Relaxed structures from a DFT study of these cases:
- an O vacancy with added H and F near the interface of amorphous HfO2 on amorphous InGa3Zn2O8
- an O vacancy near the interface of amorphous HfO2 on amorphous InGa3Zn2O8

They can include metastable forms and reference structures, such as a clean host or a free molecule. Learned potentials proposed many of the starting structures, and made any amorphous part.

A periodic cell (FGa30HHf40In10O159Zn20), relaxed in r2SCAN:
261
Lattice="11 0 0 0 11 0 0 0 25.96" pbc="T T T"
O 6.285 8.411 0.023
Ga 0.867 4.845 0.204
O 0.625 1.321 0.36
Ga 1.818 9.348 0.552
O 4.515 5.746 0.742
O 4.272 10.982 0.658
O 0.548 8.039 0.819
O 3.452 8.455 0.917
Zn 4.773 1.88 0.989
O 10.279 5.829 0.952
In 9.729 2.435 1.082
O 7.711 9.958 1.341
Zn 7.289 0.852 1.719
O 1.837 5.504 1.689
O 7.183 5.865 1.718
Zn 7.092 7.97 1.792
In 9.8 9.813 1.83
O 1.046 10.362 1.931
Ga 1.404 1.29 2.115
O 6.235 2.607 2.138
Zn 5.731 4.56 2.097
Ga 4.505 9.764 2.086
O 3.16 2.017 2.167
Ga 0.515 6.774 2.277
O 9.052 7.777 2.331
O 0.596 3.031 2.365
O 9.357 0.861 2.464
O 8.902 3.721 2.545
Ga 8.904 5.606 2.528
In 3.473 6.753 2.474
Zn 2.64 3.828 2.694
O 5.238 8.069 2.851
O 5.771 0.049 2.963
O 1.714 7.858 3.161
O 4.252 4.871 3.368
O 3.355 10.156 3.477
Zn 7.581 2.843 3.627
O 10.599 5.792 3.563
Zn 4.054 1.001 3.699
Ga 1.515 9.667 3.732
Ga 0.175 4.062 3.875
O 10.322 9.639 3.981
O 1.196 0.755 4.054
O 8.185 6.05 4.283
Ga 6.76 10.644 4.439
In 10.109 0.791 4.498
In 9.079 7.945 4.489
O 1.906 4.25 4.559
Ga 5.472 7.872 4.696
O 7.12 8.882 4.671
O 3.475 6.861 4.847
O 8.037 0.968 4.907
O 10.24 2.954 5.008
O 6.614 3.552 5.079
O 3.689 1.99 5.245
Ga 3.481 5.016 5.157
Ga 7.225 5.18 5.54
O 1.638 9.314 5.59
O 5.909 6.43 5.706
O 5.875 0.248 5.933
In 1.925 1.248 6.022
Ga 2.757 7.991 6.088
Zn 5.089 2.879 6.151
O 4.573 8.669 6.294
O 10.859 0.338 6.537
O 9.737 7.906 6.457
Ga 7.489 1.072 6.744
Zn 0.038 9.313 6.684
Ga 10.452 3.383 6.777
O 4.12 4.518 6.827
Ga 4.761 10.351 7.066
O 10.556 5.139 7.228
O 1.075 2.676 7.303
O 7.957 5.161 7.256
O 3.078 0.033 7.384
Zn 5.647 7.233 7.396
O 6.342 2.295 7.547
O 9.11 2.295 7.55
Ga 9.155 6.577 7.596
O 2.055 7.362 7.662
O 8.38 10.734 7.734
Ga 9.983 0.613 8.207
O 7.404 7.591 8.236
Zn 0.938 5.839 8.261
O 5.862 10.299 8.508
O 0.451 9.826 8.622
In 7.716 3.57 8.651
Ga 4.238 4.664 8.763
Ga 7.506 9.388 8.805
O 4.575 6.628 8.884
Ga 2.255 10.389 8.914
Zn 1.73 2.703 9.035
Zn 5.5 1.449 9.085
O 3.759 2.902 9.129
O 10.243 6.854 9.173
Ga 2.845 7.371 9.405
O 3.479 9.132 9.497
O 6.053 4.588 9.612
O 2.381 5.463 9.597
O 1.878 0.824 9.943
O 9.965 1.029 10.024
Ga 10.774 8.703 9.976
O 8.993 9.257 10.021
O 7.172 1.958 10.062
In 6.402 6.648 10.134
O 4.578 0.567 10.432
O 8.854 4.152 10.408
O 6.484 8.872 10.514
Ga 9.583 5.848 10.639
O 1.359 7.833 10.579
Ga 4.858 9.807 10.648
O 1.175 3.187 10.805
Ga 8.376 0.941 11.017
In 3.349 2.03 11.13
Zn 0.511 0.472 11.212
O 8.201 6.852 11.185
Ga 1.881 4.866 11.423
Zn 7.183 3.423 11.462
O 3.575 4.036 11.742
O 10.982 5.335 11.684
Ga 8.053 8.777 11.661
O 0.095 9.622 11.809
O 5.216 6.629 11.851
In 10.307 3.153 12.072
O 8.251 10.602 12.247
O 4.436 9.316 12.355
O 8.374 2.186 12.458
Ga 4.884 5.006 12.49
Ga 1.122 8.111 12.477
F 5.951 1.099 12.641
H 6.243 4.07 12.67
O 2.082 6.365 12.79
O 2.883 1.069 12.884
O 0.044 1.312 12.925
Zn 5.695 8.064 13.152
O 1.19 3.753 13.413
O 10.584 7.465 13.405
O 7.583 8.251 13.36
Zn 10.079 10.473 13.363
Zn 3.465 10.322 13.568
O 9.542 4.328 13.73
Hf 0.164 5.554 13.855
O 2.119 8.669 14.037
Hf 7.277 0.961 14.118
Hf 1.689 2.004 14.149
O 4.314 5.278 14.241
Zn 8.974 7.63 14.536
Hf 3.127 6.953 14.634
O 8.686 10.737 14.835
O 4.902 7.912 14.931
O 0.18 10.497 15.04
O 5.694 2.06 15.094
O 6.023 10.547 15.225
O 8.512 2.226 15.305
O 1.604 5.748 15.316
O 2.969 10.93 15.367
O 3.075 2.937 15.523
Hf 5.04 3.868 15.477
O 6.88 4.874 15.618
O 9.973 5.954 15.605
Hf 8.776 4.215 15.666
O 0.638 1.876 15.869
Hf 9.876 0.825 16.078
Hf 1.475 9.464 16.099
O 7.973 7.875 16.169
Hf 4.652 0.601 16.325
Hf 6.159 8.777 16.346
O 2.664 7.713 16.552
O 10.923 8.1 16.768
O 10.918 4.041 16.966
Hf 0.57 6.165 17.027
Hf 1.792 2.986 17.212
O 5.066 4.132 17.383
O 4.702 9.808 17.474
O 5.443 7.246 17.596
O 9.946 10.401 17.553
O 5.991 1.209 17.743
O 8.362 4.349 17.665
Hf 9.061 8.512 17.806
O 3.456 1.793 17.887
O 9.492 1.856 17.878
Hf 6.74 5.617 17.924
O 2.065 10.13 17.86
O 2.097 4.867 17.987
O 7.319 9.633 17.993
Hf 3.609 8.108 18.383
O 0.996 1.782 18.681
O 8.136 6.857 18.74
Hf 10 3.666 18.826
Hf 5.224 2.783 18.938
O 10.689 5.779 18.864
O 1.643 7.561 19.023
Hf 10.137 0.493 19.245
Hf 2.652 0.47 19.346
Hf 6.537 0.022 19.354
O 6.121 4.712 19.58
O 3.818 6.436 19.642
O 10.08 8.405 19.588
O 6.942 2.096 19.885
Hf 1.764 5.657 19.899
O 4.637 0.945 20.032
O 3.403 9.45 20.011
O 8.816 4.528 20.22
O 0.788 10.744 20.199
O 8.439 10.822 20.165
O 0.697 3.948 20.289
Hf 9.426 6.479 20.449
O 9.835 2.124 20.476
O 4.116 3.448 20.486
Hf 0.878 8.751 20.546
O 6.188 9.792 20.995
O 2.344 1.602 21.153
Hf 4.708 5.341 21.213
Hf 7.608 3.319 21.33
O 0.375 6.769 21.284
O 8.061 7.69 21.358
Hf 0.55 2.36 21.507
O 2.639 5.599 21.737
Hf 4.38 9.057 21.849
Hf 8.148 9.63 21.859
O 5.293 7.2 22.012
O 10.288 9.457 21.976
Hf 4.173 2.019 22.059
O 6.598 4.915 22.071
O 2.295 8.434 22.093
O 6.193 2.163 22.531
O 9.104 5.669 22.451
O 4.204 10.963 22.527
O 4.207 3.995 22.937
O 8.672 2.83 22.98
Hf 7.239 6.68 22.968
O 0.453 3.505 23.127
Hf 1.637 6.766 23.079
O 0.426 0.954 23.224
O 7.235 8.711 23.533
O 8.7 10.771 23.522
Hf 10.699 10.169 23.779
Hf 9.633 4.401 23.911
O 3.161 1.712 24.035
O 0.348 8.204 23.976
O 4.277 8.919 24.01
Hf 7.088 2.203 24.418
O 3.105 6.372 24.409
O 0.319 5.792 24.517
O 5.8 5.982 24.49
Hf 3.917 10.85 24.561
O 6.061 0.307 24.686
Hf 1.253 2.193 24.654
O 8.508 6.521 24.727
Hf 4.134 4.497 24.824
O 1.906 10.276 24.942
O 8.032 3.905 25.126
Hf 7.509 9.982 25.175
O 5.413 3.006 25.415
Hf 10.204 7.357 25.402
Hf 4.641 7.469 25.369
O 10.676 3.496 25.531
O 2.326 3.825 25.485
O 9.622 9.412 25.528
Zn 7.197 5.477 25.825
O 8.199 1.248 25.884

A periodic cell (FGa30HHf40In10O159Zn20), relaxed in r2SCAN:
261
Lattice="11 0 0 0 11 0 0 0 25.96" pbc="T T T"
O 6.232 8.436 0.021
Ga 0.854 4.846 0.175
O 0.626 1.337 0.394
Ga 1.789 9.375 0.553
O 4.495 5.742 0.744
O 4.271 10.992 0.661
O 10.259 5.842 0.934
O 0.455 8.118 0.851
O 3.414 8.459 0.915
Zn 4.774 1.887 0.988
In 9.745 2.445 1.097
O 7.706 9.974 1.298
Zn 7.29 0.86 1.695
O 1.811 5.525 1.661
O 7.162 5.858 1.699
Zn 7.065 7.977 1.768
In 9.79 9.806 1.81
O 1.051 10.384 1.952
Ga 1.405 1.3 2.141
O 6.223 2.622 2.135
Zn 5.696 4.573 2.075
Ga 4.489 9.771 2.086
O 3.158 2.032 2.178
Ga 0.491 6.786 2.26
O 8.998 7.78 2.335
O 0.588 3.044 2.378
O 9.339 0.861 2.467
Ga 8.876 5.627 2.523
In 3.45 6.766 2.467
O 8.902 3.736 2.557
Zn 2.61 3.846 2.688
O 5.217 8.075 2.854
O 5.766 0.056 2.961
O 1.696 7.858 3.154
O 4.221 4.893 3.37
O 3.346 10.162 3.488
Zn 7.553 2.87 3.618
O 10.573 5.813 3.553
Zn 4.051 1.009 3.702
Ga 1.502 9.666 3.734
Ga 0.135 4.078 3.877
O 10.299 9.639 3.972
O 1.168 0.767 4.073
O 8.155 6.057 4.283
Ga 6.737 10.646 4.446
In 10.077 0.791 4.502
In 9.05 7.954 4.488
O 1.871 4.271 4.556
Ga 5.439 7.878 4.707
O 7.088 8.883 4.687
O 8.008 0.969 4.926
O 3.451 6.888 4.867
O 10.227 2.963 5.026
O 6.593 3.561 5.085
Ga 3.442 5.039 5.152
O 3.672 1.986 5.253
Ga 7.2 5.192 5.545
O 1.608 9.324 5.593
O 5.873 6.432 5.719
O 5.844 0.234 5.946
In 1.895 1.271 6.02
Ga 2.734 8.014 6.112
Zn 5.058 2.901 6.155
O 4.548 8.687 6.327
O 9.721 7.913 6.456
O 10.807 0.334 6.557
Zn 0.006 9.325 6.689
Ga 7.429 1.09 6.751
Ga 10.437 3.4 6.795
O 4.048 4.519 6.826
Ga 4.716 10.377 7.087
O 1.051 2.669 7.325
O 7.943 5.184 7.255
O 10.526 5.155 7.259
O 3.02 0.039 7.396
Zn 5.619 7.235 7.411
O 6.289 2.306 7.553
O 9.084 2.317 7.562
Ga 9.113 6.611 7.607
O 2.002 7.428 7.693
O 8.304 10.748 7.763
Ga 9.91 0.636 8.206
O 7.379 7.643 8.222
Zn 0.911 5.866 8.26
In 7.679 3.591 8.649
O 5.762 10.388 8.582
Ga 4.189 4.664 8.741
O 0.384 9.83 8.666
Ga 7.429 9.42 8.839
O 4.507 6.671 8.886
Ga 2.18 10.371 8.903
Zn 1.736 2.681 9.054
Zn 5.471 1.482 9.164
O 3.753 2.871 9.166
O 10.178 6.892 9.207
Ga 2.81 7.395 9.43
O 6 4.647 9.457
O 2.333 5.463 9.583
O 3.426 9.183 9.56
O 1.946 0.804 9.995
O 9.916 0.998 10.041
O 7.203 1.98 10.006
Ga 10.701 8.698 10.016
In 6.333 6.635 10.139
O 8.924 9.344 10.119
O 8.762 4.183 10.483
O 6.402 8.829 10.479
O 1.312 7.827 10.601
O 0.979 3.198 10.731
Ga 9.514 5.877 10.68
Ga 4.829 9.846 10.679
O 4.848 0.664 10.787
Ga 8.311 0.926 11.002
Zn 0.483 0.478 11.167
In 3.356 1.995 11.206
O 8.131 6.894 11.181
Ga 1.758 4.835 11.383
Zn 7.132 3.437 11.519
O 3.376 4.008 11.743
O 10.913 5.366 11.73
Ga 7.926 8.821 11.684
H 5.544 3.346 11.875
O 5.178 6.484 11.871
O 0.084 9.609 11.856
In 10.22 3.167 12.07
O 7.724 10.696 12.227
Ga 4.848 4.816 12.429
O 4.457 9.237 12.363
O 8.275 2.148 12.489
Ga 1.127 8.045 12.501
O 2.064 6.324 12.824
O 2.807 0.92 12.913
O 10.939 1.293 12.851
Zn 5.678 7.923 13.155
O 1.198 3.707 13.369
F 6.748 4.564 13.386
O 7.556 8.264 13.378
O 10.586 7.443 13.459
Zn 10.358 10.39 13.472
Zn 3.476 10.193 13.609
O 9.664 4.222 13.868
Hf 0.221 5.529 13.905
Hf 7.432 0.84 14.095
Hf 1.565 1.935 14.096
O 2.134 8.586 14.068
O 4.341 5.144 14.256
Zn 8.924 7.523 14.512
O 5.763 2.133 14.696
Hf 3.192 6.858 14.656
O 8.913 10.686 14.742
O 4.94 7.868 14.957
O 0.523 10.741 15.05
Hf 5.721 4.072 15.21
O 6.111 10.652 15.239
O 8.497 2.15 15.358
O 1.68 5.644 15.368
O 3.063 2.462 15.477
O 3.315 10.586 15.501
O 10.089 5.955 15.668
O 0.461 2.133 15.79
O 7.309 5.11 15.814
Hf 9.128 4.115 15.875
Hf 9.958 0.837 16.114
Hf 4.604 1.001 16.085
O 7.989 7.922 16.136
Hf 1.601 9.426 16.128
Hf 6.179 8.853 16.392
O 2.741 7.634 16.583
O 0.031 8.104 16.724
O 5.32 3.996 17.13
O 10.966 4.092 17.064
Hf 0.717 6.199 17.099
Hf 1.85 2.975 17.152
O 10.109 10.369 17.503
O 5.952 1.214 17.588
O 5.53 7.182 17.568
Hf 9.158 8.49 17.737
O 8.46 4.235 17.815
O 3.502 1.839 17.866
O 9.55 1.817 17.892
Hf 6.879 5.617 17.908
O 4.945 9.698 17.883
O 7.491 9.682 17.881
O 2.161 10.077 17.877
O 2.199 4.808 18.017
Hf 3.716 8.05 18.42
O 1.071 1.785 18.585
O 8.268 6.848 18.708
Hf 5.264 2.8 18.845
Hf 10.097 3.628 18.933
O 10.778 5.748 18.924
O 1.689 7.487 18.983
Hf 6.417 10.919 19.189
Hf 10.082 0.398 19.259
Hf 2.683 0.475 19.301
O 6.153 4.679 19.529
O 10.164 8.425 19.544
O 3.876 6.411 19.661
O 6.924 2.057 19.794
Hf 1.812 5.6 19.93
O 4.633 0.922 19.97
O 3.277 9.394 20.078
O 8.364 10.784 20.096
O 0.794 10.766 20.173
O 0.77 3.886 20.349
O 8.925 4.522 20.345
O 4.161 3.434 20.449
O 9.894 2.056 20.459
Hf 9.491 6.51 20.48
Hf 0.997 8.757 20.499
O 6.134 9.737 20.894
O 2.382 1.556 21.138
Hf 4.747 5.316 21.219
Hf 7.569 3.288 21.254
O 0.429 6.785 21.276
O 8.059 7.687 21.328
Hf 0.587 2.255 21.526
O 2.678 5.607 21.76
Hf 8.09 9.636 21.796
Hf 4.38 9.046 21.863
O 10.257 9.467 21.924
Hf 4.203 2.005 22.021
O 6.643 4.92 22.042
O 5.287 7.182 22.016
O 2.288 8.448 22.148
O 6.217 2.151 22.496
O 4.259 10.96 22.527
O 9.152 5.779 22.554
O 8.693 2.805 22.887
O 4.236 3.971 22.92
Hf 7.231 6.706 22.978
O 0.509 3.452 23.119
Hf 1.633 6.775 23.085
O 0.426 0.928 23.234
O 7.113 8.756 23.453
O 8.655 10.764 23.475
Hf 10.649 10.149 23.73
Hf 9.694 4.323 23.811
O 3.176 1.709 24.016
O 0.339 8.212 23.974
O 4.245 8.916 24.018
Hf 7.104 2.227 24.393
O 3.082 6.354 24.425
O 0.296 5.789 24.503
O 5.773 5.979 24.481
Hf 3.93 10.854 24.562
O 6.075 0.333 24.702
Hf 1.278 2.156 24.676
Hf 4.135 4.486 24.805
O 8.382 6.771 24.798
O 8.035 3.988 24.986
O 1.917 10.319 24.959
Hf 7.486 9.953 25.131
O 5.431 3.018 25.409
Hf 10.175 7.359 25.385
Hf 4.608 7.461 25.371
O 10.668 3.488 25.509
O 2.324 3.811 25.482
O 9.596 9.44 25.485
Zn 7.216 5.507 25.798
O 8.214 1.339 25.88

A periodic cell (FGa30HHf40In10O159Zn20, charge +2), relaxed in r2SCAN:
261
Lattice="11 0 0 0 11 0 0 0 25.96" pbc="T T T"
O 6.332 8.368 0.001
Ga 0.89 4.844 0.202
O 0.64 1.317 0.338
Ga 1.829 9.342 0.538
O 4.531 5.734 0.73
O 4.278 10.979 0.655
O 0.598 8 0.8
O 10.286 5.82 0.946
O 3.469 8.45 0.91
Zn 4.768 1.88 0.984
In 9.74 2.435 1.076
O 7.692 9.951 1.34
Zn 7.282 0.846 1.732
O 1.843 5.491 1.699
O 7.185 5.862 1.713
Zn 7.087 7.961 1.798
In 9.781 9.814 1.836
O 1.026 10.348 1.912
Ga 1.396 1.279 2.1
O 6.215 2.607 2.14
Zn 5.713 4.567 2.076
Ga 4.496 9.761 2.093
O 3.15 2.012 2.168
Ga 0.51 6.76 2.279
O 9.054 7.769 2.331
O 0.588 3.018 2.359
O 9.336 0.86 2.466
O 8.895 3.713 2.538
Ga 8.898 5.596 2.527
In 3.466 6.758 2.459
Zn 2.637 3.823 2.703
O 5.228 8.063 2.865
O 5.758 0.039 2.982
O 1.696 7.847 3.18
O 4.244 4.889 3.381
O 3.328 10.149 3.472
Zn 7.557 2.858 3.614
O 10.583 5.779 3.562
Zn 4.045 0.994 3.685
Ga 1.483 9.661 3.716
Ga 0.159 4.046 3.867
O 1.146 0.736 4.04
O 10.301 9.628 3.991
O 8.163 6.036 4.293
In 10.057 0.78 4.496
In 9.064 7.928 4.488
Ga 6.726 10.614 4.465
O 1.888 4.256 4.564
Ga 5.451 7.854 4.714
O 7.098 8.854 4.696
O 7.989 0.944 4.93
O 3.458 6.89 4.873
O 10.207 2.94 4.994
O 6.61 3.526 5.103
Ga 3.456 5.039 5.156
O 3.664 1.926 5.261
Ga 7.192 5.171 5.54
O 1.618 9.374 5.601
O 5.859 6.402 5.724
O 5.836 0.192 5.978
In 1.891 1.162 5.984
Zn 5.043 2.873 6.126
Ga 2.748 8.052 6.081
O 4.562 8.665 6.367
O 9.719 7.882 6.468
O 10.766 0.294 6.565
Ga 7.394 1.088 6.742
Zn 10.993 9.304 6.683
Ga 10.42 3.362 6.76
O 4.068 4.497 6.839
Ga 4.717 10.353 7.134
O 1.048 2.625 7.231
O 10.441 5.115 7.239
O 7.847 5.198 7.299
O 3.017 0.015 7.446
Zn 5.609 7.18 7.429
O 9.047 2.299 7.535
O 6.251 2.299 7.562
Ga 9.035 6.621 7.624
O 2.013 7.467 7.675
O 8.232 10.727 7.775
Zn 0.883 5.922 8.042
Ga 9.834 0.61 8.175
O 7.34 7.632 8.251
In 7.661 3.573 8.63
Ga 4.17 4.614 8.748
O 0.376 9.79 8.693
O 5.717 10.398 8.674
Zn 1.735 2.494 8.929
O 4.505 6.582 8.925
Ga 7.389 9.398 8.879
Ga 2.178 10.282 8.92
Zn 5.402 1.475 9.172
O 3.71 2.83 9.172
O 10.153 6.878 9.192
O 2.273 5.419 9.404
Ga 2.795 7.362 9.417
O 3.442 9.131 9.608
O 5.986 4.541 9.679
O 1.954 0.707 10.044
O 9.795 0.969 10.008
O 7.11 2.012 10.021
Ga 10.674 8.633 10.009
O 8.894 9.283 10.134
In 6.264 6.587 10.239
O 8.805 4.144 10.454
O 6.35 8.78 10.53
O 0.893 3.041 10.584
O 1.321 7.8 10.62
Ga 9.512 5.853 10.663
Ga 4.819 9.881 10.72
O 4.791 0.719 10.864
Zn 0.359 0.38 11.03
Ga 8.2 0.921 10.994
Ga 1.606 4.677 11.011
In 3.245 2.017 11.193
O 8.105 6.822 11.209
Zn 7.032 3.502 11.402
O 3.274 4.08 11.62
O 0.022 5.41 11.617
Ga 7.913 8.761 11.698
O 0.018 9.569 11.865
In 10.126 3.105 12.017
O 5.113 6.593 11.969
O 7.604 10.651 12.169
O 8.125 2.134 12.481
Ga 1.109 8.064 12.514
O 4.451 9.403 12.46
Ga 3.985 5.378 12.622
O 10.92 1.224 12.702
F 5.817 3.902 12.874
O 2.28 6.413 12.9
O 2.945 1.251 13.174
Zn 5.659 8.029 13.205
O 1.03 3.632 13.283
O 10.585 7.366 13.402
O 7.571 8.228 13.417
Zn 10.239 10.455 13.423
O 9.46 4.392 13.6
H 3.742 1.558 13.673
Hf 0.217 5.472 13.817
Zn 3.416 10.112 13.799
Hf 7.178 0.775 14.009
O 1.954 8.693 14.138
Hf 1.192 1.938 14.299
O 4.206 5.266 14.466
Zn 8.893 7.353 14.532
O 8.747 10.688 14.639
O 5.282 1.887 14.712
Hf 3.076 7.038 14.847
O 4.858 7.989 14.982
O 0.374 0.031 15.126
Hf 5.533 3.905 15.104
O 6.057 10.525 15.248
O 10.49 2.44 15.284
O 1.601 5.697 15.327
O 7.964 2.08 15.353
O 7.167 4.937 15.429
Hf 9.019 3.979 15.609
O 10.055 5.792 15.589
O 3.04 10.697 15.559
O 2.426 2.644 15.671
Hf 9.601 0.858 16.083
O 7.944 7.738 16.212
Hf 1.307 9.579 16.305
Hf 4.656 0.633 16.356
Hf 6.183 8.773 16.411
O 2.538 7.78 16.657
O 10.873 8.046 16.694
O 5.272 3.931 17.037
Hf 0.625 6.149 17.043
O 0.119 3.99 17.118
O 10.234 10.369 17.437
Hf 1.96 3.131 17.498
O 8.47 4.332 17.556
O 5.44 7.237 17.572
O 4.818 9.84 17.602
O 6.087 1.217 17.675
Hf 6.868 5.661 17.744
Hf 9.113 8.479 17.798
O 3.574 1.812 17.939
O 9.42 1.81 17.885
O 7.484 9.722 17.886
O 2.268 5.07 18.014
O 2.137 10.074 17.98
Hf 3.611 8.168 18.448
O 1.029 1.653 18.546
O 8.192 6.854 18.718
Hf 5.359 2.847 18.832
Hf 10.015 3.637 18.834
O 10.725 5.793 18.877
O 1.647 7.631 19.1
Hf 10.229 0.447 19.21
Hf 6.599 0.056 19.331
O 6.09 4.81 19.339
Hf 2.765 0.459 19.405
O 10.099 8.457 19.578
O 3.835 6.542 19.703
O 7.027 2.141 19.844
Hf 1.777 5.724 19.945
O 4.754 0.967 20.025
O 0.835 3.876 20.133
O 3.475 9.499 20.066
O 8.506 10.831 20.139
O 8.83 4.522 20.178
O 0.851 10.781 20.258
O 9.934 2.108 20.433
O 4.237 3.463 20.416
Hf 9.444 6.469 20.448
Hf 0.88 8.786 20.629
O 6.25 9.796 20.962
O 2.427 1.643 21.108
Hf 4.745 5.356 21.156
O 0.379 6.765 21.31
Hf 7.686 3.293 21.362
O 8.108 7.693 21.353
Hf 0.616 2.353 21.505
O 2.667 5.587 21.748
O 6.636 4.915 21.944
Hf 4.448 9.059 21.875
Hf 8.184 9.638 21.853
Hf 4.265 2.037 22.025
O 5.343 7.193 22.022
O 10.321 9.465 21.993
O 2.338 8.427 22.105
O 9.107 5.618 22.412
O 6.271 2.158 22.518
O 4.264 10.978 22.519
O 4.268 3.992 22.894
Hf 7.257 6.67 22.947
O 8.741 2.806 22.997
O 0.495 3.524 23.088
Hf 1.671 6.764 23.102
O 0.471 0.958 23.194
O 7.263 8.703 23.512
O 8.729 10.768 23.529
Hf 10.733 10.182 23.805
Hf 9.658 4.414 23.922
O 3.192 1.725 24.011
O 0.371 8.211 23.979
O 4.308 8.927 24.019
Hf 7.127 2.187 24.436
O 3.142 6.364 24.403
O 0.342 5.793 24.513
O 5.83 5.957 24.467
Hf 1.285 2.203 24.643
Hf 3.939 10.865 24.555
O 6.085 0.299 24.689
O 8.55 6.487 24.69
Hf 4.17 4.479 24.791
O 1.919 10.282 24.931
O 8.051 3.901 25.121
Hf 7.524 9.966 25.172
O 5.435 2.991 25.403
Hf 10.224 7.357 25.404
Hf 4.668 7.456 25.367
O 10.704 3.492 25.518
O 2.352 3.832 25.467
O 9.641 9.408 25.543
Zn 7.225 5.482 25.819
O 8.221 1.242 25.898
